Relaxed crystal structures

Pt4CuAl3 (Im-3m), relaxed in r2SCAN:
{"group": "Im-3m", "cell": {"a": 6.088}, "sites": [["Cu", "2a", 0, 0, 0], ["Al", "6b", 0, 0.5, 0.5], ["Pt", "8c", 0.25, 0.25, 0.25]]}

PtAl (Pm-3m), no spin, relaxed in r2SCAN:
{"group": "Pm-3m", "cell": {"a": 3.066}, "sites": [["Pt", "1a", 0, 0, 0], ["Al", "1b", 0.5, 0.5, 0.5]]}

Pt4Cu3Al (Im-3m), relaxed in r2SCAN:
{"group": "Im-3m", "cell": {"a": 6.004}, "sites": [["Al", "2a", 0, 0, 0], ["Cu", "6b", 0, 0.5, 0.5], ["Pt", "8c", 0.25, 0.25, 0.25]]}

Pt4Cu3Al (I4/mmm), relaxed in r2SCAN:
{"group": "I4/mmm", "cell": {"a": 5.603, "c": 6.929}, "sites": [["Al", "2a", 0, 0, 0], ["Cu", "2b", 0, 0, 0.5], ["Cu", "4c", 0, 0.5, 0], ["Pt", "8f", 0.25, 0.25, 0.25]]}

Pt4Cu3Si (Im-3m), relaxed in r2SCAN:
{"group": "Im-3m", "cell": {"a": 5.985}, "sites": [["Si", "2a", 0, 0, 0], ["Cu", "6b", 0, 0.5, 0.5], ["Pt", "8c", 0.25, 0.25, 0.25]]}
